Relaxed point defects in Li6TaSb17O48 (P1)

Each is one defect in a periodic cell, named by the atoms that it adds and removes. Nearby atoms may have rearranged, and its site needn't be the most stable one. Unless it was free, the lattice is the bulk crystal's, which may come from another functional.

One O vacancy (Li12O95Sb34Ta2, charge +2), loosely relaxed in r2SCAN:
143
Lattice="4.4961 0.0017 10.2223 11.2711 -0.0053 -0.0097 -0.0067 14.183 0.0052" pbc="T T T"
Sb 8.499 2.347 -0.001
Li 5.608 4.743 0.012
Li 0.012 4.767 0.025
Sb 2.818 7.112 0.004
Sb 8.439 7.089 0.01
Li 5.619 9.441 0.005
Li 11.276 9.496 0.024
Sb 2.823 11.833 0.011
O 1.258 1.446 0.609
O 3.987 0.978 0.808
O 6.906 1.566 0.822
O 3.915 5.661 0.798
O 9.599 5.665 0.793
O 6.868 6.245 0.841
O 3.943 10.434 0.825
O 9.57 10.435 0.808
O 1.23 11.043 0.838
O 6.848 11.007 0.823
O 9.677 1.03 0.863
O 1.238 6.286 0.851
O 2.671 3.315 1.75
O 8.391 3.398 1.77
O 5.457 3.772 1.791
O 2.74 8.096 1.806
O 8.361 8.088 1.793
O 5.491 8.517 1.816
O 11.154 8.576 1.822
O 8.356 12.845 1.759
O 2.724 12.881 1.785
O 5.512 13.275 1.79
O 11.176 13.331 1.823
O 11.25 3.835 1.931
Sb 12.251 2.231 2.29
Sb 9.621 0.044 2.539
Sb 4.043 0.091 2.53
Sb 3.972 4.79 2.521
Sb 9.635 4.837 2.546
Sb 9.631 9.553 2.535
Sb 6.693 2.454 2.566
Sb 6.66 7.157 2.584
Sb 12.303 7.198 2.569
Sb 4.009 9.545 2.551
Sb 6.662 11.898 2.558
Sb 12.309 11.908 2.57
O 7.972 1.021 3.324
O 2.283 1.11 3.333
O 5.199 1.452 3.312
O 10.839 1.463 3.336
O 7.961 5.732 3.344
O 5.156 6.126 3.327
O 10.801 6.2 3.294
O 2.305 10.479 3.333
O 7.942 10.483 3.323
O 5.172 10.913 3.312
O 10.794 10.936 3.292
O 2.298 5.699 3.369
O 6.752 3.343 4.288
O 3.682 3.816 4.264
O 9.512 3.911 4.277
O 12.406 8.019 4.325
O 6.736 8.055 4.305
O 3.824 8.665 4.296
O 9.449 8.665 4.278
O 6.716 12.791 4.282
O 12.358 12.803 4.296
O 3.791 13.407 4.261
O 9.453 13.364 4.283
Li 10.527 2.212 5.112
Li 5.094 2.296 5.128
Sb 7.919 4.702 5.133
Li 10.663 7.124 5.093
Li 5.129 7.183 5.148
Sb 7.864 9.471 5.104
Sb 13.506 9.464 5.106
Li 5.054 11.797 5.117
Li 10.688 11.791 5.114
Sb 7.851 14.151 5.105
Sb 13.489 14.172 5.115
Sb 2.45 4.926 5.258
O 11.979 5.417 5.839
O 6.298 0.803 5.94
O 11.935 0.844 5.937
O 9.006 1.347 5.893
O 3.379 1.371 5.898
O 9.037 6.108 5.941
O 11.91 10.237 5.934
O 6.291 10.274 5.948
O 9.01 10.847 5.921
O 3.359 10.863 5.92
O 6.345 5.501 5.955
O 3.526 6.267 5.99
O 13.477 3.701 6.829
O 4.901 3.314 6.922
O 10.569 3.275 6.892
O 7.827 3.685 6.879
O 10.573 7.975 6.921
O 7.79 8.454 6.891
O 13.437 8.455 6.907
O 4.914 12.73 6.894
O 10.564 12.737 6.899
O 7.782 13.14 6.879
O 13.41 13.161 6.884
O 4.96 8.048 6.969
Sb 3.43 2.247 7.629
Sb 9.057 2.251 7.603
Ta 11.657 4.635 7.677
Ta 6.028 4.671 7.688
Sb 9.03 7.042 7.655
Sb 6.125 9.413 7.71
Sb 11.724 9.357 7.684
Sb 3.431 11.731 7.654
Sb 9.08 11.73 7.65
Sb 6.102 14.066 7.672
Sb 11.733 14.087 7.678
Sb 3.452 7.134 7.756
O 4.621 0.904 8.382
O 10.267 0.934 8.394
O 7.425 1.306 8.422
O 13.047 1.32 8.447
O 4.615 5.691 8.418
O 10.25 5.652 8.371
O 13.053 6.123 8.414
O 4.608 10.387 8.436
O 10.242 10.365 8.423
O 13.01 10.792 8.428
O 7.389 6.109 8.452
O 7.401 10.805 8.457
O 6.283 3.72 9.337
O 11.925 3.728 9.312
O 14.582 3.143 9.381
O 8.971 3.155 9.356
O 8.912 7.912 9.416
O 6.177 8.509 9.436
O 11.801 8.475 9.416
O 8.892 12.64 9.385
O 14.501 12.627 9.381
O 6.159 13.185 9.394
O 11.796 13.212 9.408
O 14.535 7.957 9.489
Li 15.722 14.083 10.149
Sb 7.398 2.345 10.161
Sb 12.921 11.802 10.201
Li 10.139 14.175 10.206

One Ta vacancy (Li12O96Sb34Ta, charge -5), loosely relaxed in r2SCAN:
143
Lattice="4.4961 0.0017 10.2223 11.2711 -0.0053 -0.0097 -0.0067 14.183 0.0052" pbc="T T T"
Li 5.665 0.023 0.029
O 3.954 0.918 0.821
O 9.554 0.974 0.784
O 1.246 1.543 0.838
O 9.544 5.645 0.771
O 3.941 5.715 0.822
O 1.219 6.33 0.796
O 6.84 6.305 0.831
O 3.961 10.467 0.832
O 9.589 10.451 0.818
O 1.222 11.015 0.824
O 6.867 10.99 0.848
O 6.89 1.446 0.955
O 2.76 3.355 1.771
O 11.171 3.846 1.793
O 8.38 8.098 1.752
O 2.738 8.151 1.772
O 5.528 8.568 1.819
O 11.18 8.574 1.779
O 2.713 12.847 1.775
O 8.351 12.836 1.766
O 5.494 13.226 1.824
O 11.112 13.266 1.78
O 8.419 3.32 1.879
O 5.506 3.84 1.861
Sb 9.623 0.12 2.513
Sb 9.634 4.814 2.522
Sb 4.016 9.542 2.542
Sb 9.651 9.502 2.519
Sb 12.291 11.913 2.547
Sb 4.03 0.082 2.557
Sb 6.69 2.47 2.59
Sb 12.334 2.468 2.559
Sb 3.981 4.847 2.566
Sb 6.701 7.171 2.568
Sb 12.327 7.163 2.562
Sb 6.698 11.891 2.591
O 10.727 6.279 3.193
O 2.34 0.982 3.325
O 5.184 1.446 3.335
O 10.832 1.439 3.273
O 7.943 5.728 3.329
O 2.321 5.784 3.273
O 5.176 6.224 3.306
O 2.343 10.526 3.326
O 7.971 10.465 3.344
O 5.198 10.893 3.328
O 10.813 10.894 3.29
O 7.962 1.006 3.364
O 12.339 8.184 4.22
O 9.46 13.34 4.235
O 6.786 3.316 4.339
O 12.403 3.273 4.275
O 3.771 3.983 4.301
O 9.517 3.953 4.275
O 6.746 8.075 4.297
O 9.475 8.646 4.274
O 3.813 8.672 4.289
O 6.76 12.78 4.312
O 12.369 12.776 4.282
O 3.818 13.308 4.264
Li 5.043 2.391 5.114
Li 10.747 2.41 5.129
Li 5.057 7.045 5.149
Li 10.731 7.021 5.125
Sb 7.902 9.415 5.148
Sb 13.494 9.483 5.093
Li 5.088 11.812 5.135
Li 10.687 11.821 5.098
Sb 2.256 14.156 5.117
Sb 7.909 14.179 5.136
Sb 7.953 4.708 5.169
Sb 13.417 4.727 5.254
O 11.962 5.748 5.646
O 6.291 0.769 5.921
O 11.949 0.766 5.904
O 3.46 1.257 5.932
O 6.323 5.475 5.94
O 3.449 6.129 5.944
O 8.943 6.229 5.873
O 11.93 10.315 5.944
O 9.023 10.839 5.93
O 3.388 10.86 5.915
O 9.027 1.316 5.963
O 6.307 10.254 5.952
O 10.64 3.25 6.789
O 13.575 3.621 6.824
O 7.829 3.726 6.92
O 10.499 8.096 6.876
O 7.794 8.432 6.913
O 13.426 8.492 6.86
O 4.938 12.741 6.929
O 10.548 12.755 6.893
O 7.765 13.108 6.899
O 13.403 13.101 6.876
O 5.01 3.206 6.963
O 4.905 7.998 6.953
Sb 3.397 2.285 7.618
Sb 9.265 2.418 7.638
Ta 6.035 4.646 7.692
Sb 9.167 6.895 7.715
Sb 14.621 6.985 7.656
Sb 6.116 9.327 7.689
Sb 11.727 9.349 7.664
Sb 3.446 11.733 7.655
Sb 9.078 11.74 7.658
Sb 6.113 14.136 7.694
Sb 11.731 14.124 7.679
O 4.61 0.912 8.414
O 13.066 1.243 8.431
O 7.42 1.32 8.441
O 4.595 5.631 8.399
O 13.026 6.145 8.386
O 7.306 6.151 8.445
O 4.634 10.386 8.413
O 10.287 10.427 8.436
O 13.041 10.774 8.44
O 10.252 0.878 8.456
O 10.165 5.6 8.498
O 7.398 10.795 8.451
O 14.588 3.078 9.396
O 6.27 3.73 9.374
O 8.846 8.007 9.393
O 14.522 7.951 9.409
O 6.159 8.53 9.447
O 11.788 8.518 9.413
O 8.886 12.634 9.401
O 14.519 12.619 9.388
O 6.159 13.202 9.413
O 11.781 13.154 9.386
O 8.935 3.115 9.457
O 11.767 3.699 9.543
Li 10.242 4.666 10.109
Sb 12.902 7.009 10.106
Li 15.728 0.047 10.197
Sb 7.342 2.322 10.203
Sb 12.881 2.408 10.183
Li 15.7 4.693 10.19
Sb 7.325 7.106 10.199
Li 10.108 9.421 10.203
Li 15.725 9.41 10.183
Sb 7.302 11.827 10.22
Sb 12.93 11.806 10.208

One Ta vacancy (Li12O96Sb34Ta, charge -4, atomic moments summing to 0.8 μB), loosely relaxed in r2SCAN:
143
Lattice="4.4961 0.0017 10.2223 11.2711 -0.0053 -0.0097 -0.0067 14.183 0.0052" pbc="T T T"
Li 5.665 0.042 0.025
Sb 2.838 2.325 -0.002
O 3.954 0.925 0.82
O 9.563 0.978 0.791
O 1.24 1.544 0.839
O 3.938 5.705 0.819
O 9.559 5.66 0.783
O 1.222 6.324 0.797
O 6.842 6.307 0.812
O 9.591 10.448 0.817
O 3.955 10.455 0.821
O 1.221 11.02 0.824
O 6.869 10.998 0.849
O 6.894 1.451 0.943
O 2.753 3.358 1.78
O 11.168 3.839 1.799
O 2.742 8.14 1.771
O 8.38 8.101 1.755
O 5.522 8.566 1.81
O 11.18 8.57 1.791
O 2.717 12.845 1.776
O 8.358 12.84 1.773
O 5.496 13.234 1.818
O 11.119 13.273 1.787
O 8.416 3.328 1.88
O 5.501 3.831 1.852
Sb 9.63 0.12 2.519
Sb 9.637 4.814 2.524
Sb 4.016 9.546 2.54
Sb 9.652 9.511 2.523
Sb 12.295 11.916 2.55
Sb 4.028 0.079 2.556
Sb 6.688 2.466 2.582
Sb 12.328 2.462 2.563
Sb 3.986 4.841 2.566
Sb 6.694 7.174 2.554
Sb 12.327 7.161 2.562
Sb 6.697 11.899 2.59
O 10.747 6.255 3.219
O 2.335 0.988 3.326
O 5.186 1.443 3.331
O 10.828 1.446 3.287
O 7.94 5.73 3.314
O 2.318 5.771 3.287
O 5.177 6.219 3.301
O 2.334 10.517 3.325
O 7.97 10.469 3.342
O 5.197 10.899 3.322
O 10.813 10.901 3.293
O 7.967 1.015 3.369
O 12.357 8.143 4.243
O 6.767 3.318 4.33
O 12.402 3.278 4.282
O 3.785 3.979 4.306
O 9.498 3.953 4.285
O 6.749 8.07 4.288
O 9.477 8.647 4.277
O 3.818 8.675 4.285
O 6.761 12.791 4.313
O 12.365 12.784 4.285
O 3.812 13.314 4.265
O 9.466 13.357 4.253
Sb 7.919 0.006 5.13
Li 5.041 2.389 5.106
Li 10.758 2.471 5.145
Sb 7.916 4.721 5.138
Li 5.051 7.037 5.144
Li 10.732 7.012 5.122
Sb 7.898 9.419 5.138
Sb 13.496 9.477 5.094
Li 5.085 11.814 5.13
Li 10.687 11.821 5.101
Sb 2.249 14.162 5.116
Sb 13.434 4.719 5.245
O 11.923 5.662 5.689
O 6.306 0.787 5.926
O 11.945 0.787 5.919
O 3.456 1.264 5.928
O 6.31 5.485 5.941
O 3.404 6.154 5.937
O 8.945 6.218 5.852
O 6.304 10.248 5.946
O 11.923 10.3 5.94
O 9.018 10.841 5.927
O 3.386 10.857 5.916
O 9.038 1.357 5.959
O 13.569 3.621 6.823
O 10.633 3.316 6.9
O 7.835 3.736 6.903
O 10.516 8.057 6.89
O 7.797 8.428 6.908
O 13.425 8.493 6.867
O 4.939 12.738 6.924
O 10.553 12.753 6.9
O 7.779 13.129 6.896
O 13.406 13.107 6.872
O 5.006 3.211 6.955
O 4.907 7.995 6.954
Sb 3.399 2.282 7.617
Sb 9.185 2.386 7.657
Ta 6.024 4.642 7.692
Sb 9.125 6.906 7.678
Sb 14.622 6.999 7.664
Sb 6.113 9.333 7.685
Sb 11.728 9.349 7.667
Sb 3.445 11.731 7.654
Sb 9.076 11.736 7.655
Sb 6.111 14.126 7.688
Sb 11.743 14.111 7.683
O 4.62 0.916 8.407
O 10.262 0.904 8.431
O 13.069 1.246 8.436
O 7.42 1.327 8.442
O 10.134 5.514 8.404
O 4.59 5.633 8.39
O 7.314 6.143 8.437
O 13.029 6.157 8.401
O 4.635 10.385 8.414
O 10.274 10.41 8.429
O 7.394 10.798 8.445
O 13.033 10.785 8.437
O 14.601 3.074 9.395
O 6.271 3.73 9.37
O 8.896 7.941 9.389
O 14.543 7.958 9.417
O 6.187 8.532 9.444
O 11.8 8.524 9.418
O 8.886 12.633 9.396
O 14.518 12.622 9.385
O 6.164 13.21 9.412
O 11.78 13.165 9.394
O 8.926 3.12 9.461
O 11.802 3.706 9.528
Li 10.26 4.626 10.091
Sb 12.924 7.029 10.126
Li 15.726 0.051 10.197
Sb 12.897 2.408 10.192
Li 15.685 4.681 10.186
Sb 7.33 7.097 10.201
Li 10.113 9.414 10.201
Li 15.737 9.401 10.19
Sb 7.301 11.826 10.218
Sb 12.934 11.809 10.212

One Sb vacancy (Li12O96Sb33Ta2, charge -5), loosely relaxed in r2SCAN:
143
Lattice="4.4961 0.0017 10.2223 11.2711 -0.0053 -0.0097 -0.0067 14.183 0.0052" pbc="T T T"
Li 5.651 0.034 0.018
Li 11.248 0.086 0.003
Sb 2.828 2.344 0.038
Sb 8.417 2.403 -0.004
Li 11.247 4.725 -0.002
Sb 2.863 7.071 0.006
Sb 8.452 11.803 0.001
O 3.967 0.93 0.821
O 9.523 0.934 0.776
O 9.566 5.69 0.793
O 6.866 6.327 0.812
O 1.206 6.351 0.751
O 9.605 10.431 0.818
O 3.981 10.483 0.822
O 1.238 11.007 0.832
O 6.883 10.975 0.839
O 6.866 1.534 0.871
O 1.233 1.554 0.878
O 3.974 5.706 0.854
O 2.737 3.39 1.724
O 2.741 8.187 1.74
O 8.398 3.363 1.825
O 11.137 3.839 1.757
O 5.541 3.879 1.78
O 8.388 8.12 1.769
O 11.186 8.533 1.792
O 5.539 8.586 1.808
O 2.719 12.844 1.77
O 8.346 12.825 1.77
O 5.484 13.202 1.79
O 11.094 13.224 1.768
Sb 9.625 0.1 2.517
Sb 9.67 4.822 2.539
Sb 4.009 9.542 2.532
Sb 9.687 9.502 2.536
Sb 4.035 0.066 2.561
Sb 6.636 2.511 2.563
Sb 12.345 2.518 2.623
Sb 12.374 7.112 2.579
Sb 6.685 7.175 2.57
Sb 6.688 11.878 2.577
Sb 12.305 11.915 2.556
Sb 3.944 4.832 2.681
O 2.339 5.826 3.226
O 2.368 0.948 3.306
O 7.941 1.004 3.317
O 5.258 1.358 3.325
O 10.802 1.406 3.25
O 7.959 5.732 3.32
O 5.2 6.248 3.314
O 10.757 6.26 3.252
O 2.339 10.527 3.338
O 7.988 10.48 3.339
O 5.197 10.886 3.326
O 10.827 10.897 3.304
O 4.027 3.778 4.171
O 12.324 8.16 4.244
O 12.376 3.201 4.317
O 6.843 3.263 4.339
O 9.515 3.953 4.294
O 6.767 8.091 4.294
O 3.815 8.679 4.278
O 9.485 8.656 4.291
O 6.72 12.784 4.295
O 12.352 12.804 4.281
O 3.814 13.305 4.287
O 9.418 13.332 4.253
Li 4.959 2.465 5.05
Sb 2.249 0.014 5.093
Sb 7.866 0.007 5.082
Li 10.794 2.404 5.075
Sb 7.917 4.705 5.129
Li 4.952 6.999 5.132
Li 10.759 7.04 5.124
Sb 7.902 9.438 5.132
Sb 13.49 9.447 5.102
Li 5.059 11.803 5.118
Li 10.689 11.829 5.1
O 6.288 0.798 5.933
O 11.936 0.776 5.941
O 9.015 1.33 5.927
O 6.327 5.47 5.944
O 3.382 6.224 5.935
O 8.941 6.194 5.896
O 11.923 10.321 5.937
O 3.387 10.828 5.933
O 9.036 10.845 5.93
O 3.429 1.281 5.961
O 11.707 5.692 6.034
O 6.337 10.293 5.96
O 10.559 3.223 6.89
O 7.84 3.698 6.896
O 10.505 8.082 6.909
O 7.824 8.453 6.913
O 13.385 8.513 6.899
O 4.929 12.731 6.915
O 10.556 12.746 6.899
O 7.766 13.139 6.877
O 13.409 13.108 6.872
O 4.937 3.24 6.97
O 13.402 3.609 7.024
O 4.965 8.044 6.963
Ta 11.825 4.636 7.43
Sb 3.363 2.294 7.632
Sb 9.079 2.279 7.635
Sb 3.389 6.992 7.59
Sb 9.068 11.753 7.648
Ta 5.995 4.644 7.679
Sb 9.112 6.944 7.684
Sb 6.134 9.359 7.699
Sb 11.722 9.383 7.668
Sb 3.44 11.723 7.655
Sb 6.081 14.118 7.683
Sb 11.747 14.089 7.691
O 4.601 0.924 8.411
O 10.242 0.883 8.411
O 10.253 5.583 8.399
O 4.617 5.65 8.439
O 7.392 6.104 8.443
O 4.65 10.409 8.441
O 10.266 10.428 8.441
O 7.406 10.814 8.449
O 13.031 1.246 8.48
O 7.399 1.301 8.453
O 13.015 6.1 8.455
O 13.031 10.79 8.45
O 6.274 3.71 9.335
O 14.531 7.921 9.348
O 8.924 3.097 9.41
O 14.59 3.077 9.442
O 11.832 3.747 9.422
O 8.932 7.92 9.398
O 6.246 8.533 9.443
O 11.809 8.511 9.405
O 14.515 12.628 9.381
O 8.875 12.659 9.383
O 11.772 13.148 9.401
O 6.151 13.201 9.406
Li 10.18 4.696 10.192
Sb 12.953 7.08 10.176
Li 4.514 9.378 10.211
Li 10.128 9.425 10.212
Sb 7.306 11.832 10.223

One Sb vacancy (Li12O96Sb33Ta2, charge -4, atomic moments summing to 0.8 μB), loosely relaxed in r2SCAN:
143
Lattice="4.4961 0.0017 10.2223 11.2711 -0.0053 -0.0097 -0.0067 14.183 0.0052" pbc="T T T"
Li 5.654 0.03 0.01
Li 11.247 0.076 -0.007
Sb 8.419 2.41 -0.002
Li 11.247 4.72 0.007
Sb 8.455 11.812 0.006
O 3.975 0.94 0.821
O 9.556 0.982 0.817
O 1.248 1.538 0.843
O 3.973 5.727 0.828
O 9.572 5.687 0.797
O 1.21 6.342 0.76
O 6.868 6.301 0.83
O 9.599 10.432 0.817
O 3.978 10.474 0.818
O 1.23 11.019 0.831
O 6.885 10.984 0.844
O 6.869 1.535 0.877
O 2.724 3.402 1.673
O 2.728 8.193 1.734
O 8.377 3.384 1.827
O 5.465 3.847 1.836
O 11.145 3.825 1.795
O 8.373 8.11 1.776
O 5.51 8.544 1.817
O 11.167 8.531 1.785
O 2.728 12.841 1.768
O 8.361 12.844 1.778
O 5.502 13.22 1.793
O 11.12 13.267 1.793
Sb 9.651 0.127 2.542
Sb 9.663 4.83 2.542
Sb 4.002 9.548 2.534
Sb 9.675 9.507 2.534
Sb 4.038 0.056 2.553
Sb 6.647 2.498 2.568
Sb 12.374 2.487 2.569
Sb 3.886 4.86 2.615
Sb 12.362 7.136 2.571
Sb 6.668 7.154 2.582
Sb 6.698 11.885 2.578
Sb 12.306 11.914 2.558
O 2.346 5.858 3.231
O 2.362 0.936 3.293
O 7.961 1.034 3.339
O 5.239 1.378 3.327
O 10.854 1.45 3.298
O 7.961 5.731 3.334
O 5.193 6.165 3.342
O 10.77 6.246 3.26
O 2.337 10.527 3.339
O 7.983 10.477 3.339
O 5.201 10.89 3.315
O 10.821 10.903 3.297
O 12.655 3.273 4.243
O 3.744 3.713 4.155
O 12.319 8.163 4.241
O 6.754 3.323 4.322
O 9.507 3.93 4.286
O 6.75 8.075 4.296
O 9.476 8.65 4.286
O 3.81 8.675 4.275
O 6.734 12.791 4.294
O 12.36 12.797 4.289
O 3.825 13.309 4.282
O 9.442 13.359 4.26
Sb 7.875 0.002 5.097
Li 4.923 2.396 5.069
Li 10.901 2.429 5.125
Sb 7.917 4.702 5.137
Li 4.944 7.007 5.14
Li 10.766 7.043 5.128
Sb 7.896 9.434 5.128
Sb 13.488 9.449 5.104
Li 5.062 11.797 5.117
Li 10.696 11.812 5.106
Sb 2.254 14.176 5.104
O 6.294 0.802 5.931
O 11.956 0.79 5.941
O 9.028 1.331 5.922
O 6.328 5.475 5.945
O 8.951 6.181 5.898
O 6.331 10.288 5.949
O 11.922 10.315 5.942
O 3.383 10.831 5.933
O 9.031 10.843 5.927
O 3.429 1.282 5.955
O 11.721 5.677 6.023
O 3.395 6.187 5.961
O 10.568 3.234 6.878
O 4.914 3.258 6.942
O 7.836 3.686 6.885
O 10.51 8.074 6.911
O 7.816 8.446 6.906
O 13.387 8.503 6.897
O 4.922 12.733 6.912
O 10.558 12.75 6.898
O 7.769 13.136 6.878
O 13.41 13.111 6.876
O 13.385 3.588 7.027
O 4.958 8.044 6.963
Ta 11.83 4.652 7.444
Sb 3.364 2.291 7.637
Sb 9.093 2.28 7.621
Sb 3.388 6.994 7.601
Sb 9.074 11.747 7.647
Ta 5.983 4.651 7.677
Sb 9.11 6.947 7.681
Sb 6.127 9.364 7.69
Sb 11.726 9.378 7.674
Sb 3.438 11.72 7.659
Sb 6.082 14.11 7.677
Sb 11.752 14.088 7.691
O 4.614 0.936 8.408
O 10.257 0.895 8.409
O 7.415 1.291 8.437
O 10.253 5.585 8.398
O 7.388 6.103 8.441
O 4.648 10.411 8.441
O 10.267 10.421 8.441
O 7.404 10.81 8.443
O 13.044 1.238 8.497
O 4.619 5.653 8.458
O 13.014 6.096 8.467
O 13.031 10.792 8.456
O 6.268 3.689 9.313
O 8.933 3.105 9.394
O 14.59 3.087 9.445
O 11.82 3.744 9.433
O 8.921 7.926 9.391
O 14.526 7.921 9.355
O 6.227 8.537 9.436
O 11.801 8.503 9.411
O 14.517 12.635 9.384
O 8.875 12.654 9.381
O 6.155 13.204 9.404
O 11.773 13.155 9.404
Sb 7.339 2.329 10.215
Li 10.176 4.685 10.192
Sb 7.341 7.094 10.215
Sb 12.95 7.083 10.187
Li 4.498 9.382 10.204
Li 10.124 9.418 10.215
Sb 7.305 11.827 10.217

One interstitial O atom (Li12O97Sb34Ta2, charge -2), loosely relaxed in r2SCAN:
145
Lattice="4.4961 0.0017 10.2223 11.2711 -0.0053 -0.0097 -0.0067 14.183 0.0052" pbc="T T T"
Sb 2.869 2.292 0.004
Sb 8.478 2.359 0
Li 5.673 9.494 0.029
Sb 2.82 11.819 0.007
Li 5.651 14.166 0.007
O 3.977 0.904 0.826
O 9.613 0.962 0.804
O 1.256 1.537 0.83
O 6.899 1.544 0.844
O 3.951 5.665 0.794
O 9.53 5.718 0.791
O 1.253 6.285 0.822
O 3.96 10.435 0.824
O 9.615 10.442 0.799
O 1.238 11.004 0.825
O 6.882 11.02 0.849
O 6.823 6.246 0.9
O 8.365 8.095 1.745
O 2.77 3.359 1.774
O 8.404 3.366 1.788
O 5.518 3.796 1.808
O 11.155 3.823 1.764
O 2.768 8.105 1.778
O 11.174 8.545 1.79
O 5.54 8.567 1.832
O 2.74 12.824 1.795
O 8.39 12.839 1.775
O 5.534 13.252 1.824
O 11.159 13.258 1.796
Sb 9.677 0.081 2.533
Sb 12.34 2.466 2.543
Sb 4.039 4.828 2.544
Sb 9.659 4.848 2.507
Sb 9.629 9.5 2.499
Sb 4.047 0.062 2.562
Sb 6.712 2.456 2.579
Sb 6.732 7.197 2.583
Sb 12.345 7.178 2.551
Sb 4.034 9.545 2.552
Sb 6.717 11.895 2.595
Sb 12.31 11.876 2.56
O 2.353 1.007 3.329
O 7.995 1.016 3.329
O 5.221 1.435 3.317
O 10.858 1.444 3.29
O 2.35 5.743 3.331
O 7.992 5.745 3.338
O 5.207 6.195 3.304
O 10.853 6.183 3.288
O 2.332 10.467 3.337
O 5.197 10.916 3.321
O 10.813 10.876 3.285
O 7.974 10.46 3.35
O 6.802 3.346 4.293
O 12.406 3.34 4.266
O 3.859 3.909 4.272
O 9.534 3.94 4.261
O 6.766 8.055 4.326
O 12.399 8.06 4.284
O 3.84 8.649 4.289
O 9.487 8.63 4.254
O 6.766 12.8 4.312
O 12.386 12.764 4.288
O 3.839 13.336 4.29
O 9.482 13.358 4.269
Sb 7.921 0.001 5.115
Li 5.096 2.369 5.107
Li 10.777 2.352 5.122
Sb 2.283 4.704 5.142
Sb 7.968 4.738 5.129
Li 5.106 7.053 5.118
Li 10.698 7.112 5.087
Sb 2.254 9.443 5.127
Li 5.109 11.783 5.136
Li 10.705 11.779 5.104
Sb 2.255 14.155 5.109
Sb 7.933 9.404 5.159
O 6.331 0.807 5.936
O 11.961 0.775 5.919
O 3.425 1.331 5.907
O 9.074 1.349 5.92
O 6.364 5.474 5.942
O 3.452 6.1 5.908
O 8.994 6.248 5.861
O 6.337 10.253 5.946
O 11.959 10.268 5.948
O 3.405 10.827 5.931
O 9.041 10.841 5.925
O 11.998 5.526 5.957
O 7.839 3.635 6.838
O 13.451 3.631 6.831
O 10.469 8.146 6.836
O 10.769 3.119 6.948
O 4.924 3.294 6.947
O 4.94 8.013 6.903
O 7.822 8.427 6.941
O 13.406 8.382 6.877
O 4.958 12.731 6.917
O 10.576 12.728 6.894
O 7.801 13.14 6.887
O 13.449 13.141 6.883
Sb 3.414 2.264 7.615
Sb 9.158 2.31 7.629
Ta 6.106 4.626 7.687
Ta 11.674 4.753 7.749
Sb 9.229 6.898 7.733
Sb 3.468 6.984 7.65
Sb 6.147 9.343 7.681
Sb 11.736 9.368 7.694
Sb 3.467 11.723 7.659
Sb 9.085 11.733 7.654
Sb 6.126 14.105 7.685
Sb 11.746 14.084 7.674
O 9.743 5.028 8.021
O 4.633 0.925 8.398
O 10.253 0.863 8.416
O 7.441 1.3 8.436
O 13.042 1.307 8.445
O 4.766 5.71 8.407
O 13.441 5.734 8.447
O 7.403 6.124 8.444
O 4.644 10.358 8.413
O 10.274 10.42 8.442
O 13.047 10.829 8.402
O 7.401 10.802 8.452
O 11.306 6.524 8.607
O 6.332 3.683 9.335
O 14.572 3.123 9.376
O 11.883 3.751 9.409
O 8.957 7.885 9.432
O 14.442 7.885 9.352
O 6.184 8.493 9.429
O 8.893 12.632 9.397
O 14.547 12.622 9.388
O 6.177 13.212 9.416
O 11.819 13.189 9.404
O 8.98 3.043 9.452
O 11.919 8.745 9.522
Sb 12.772 6.988 10.017
Li 10.069 4.643 10.193
Li 15.65 4.785 10.168
Sb 7.335 7.086 10.197
Li 15.721 9.393 10.18
Sb 12.956 11.801 10.206
Li 4.491 14.181 10.212
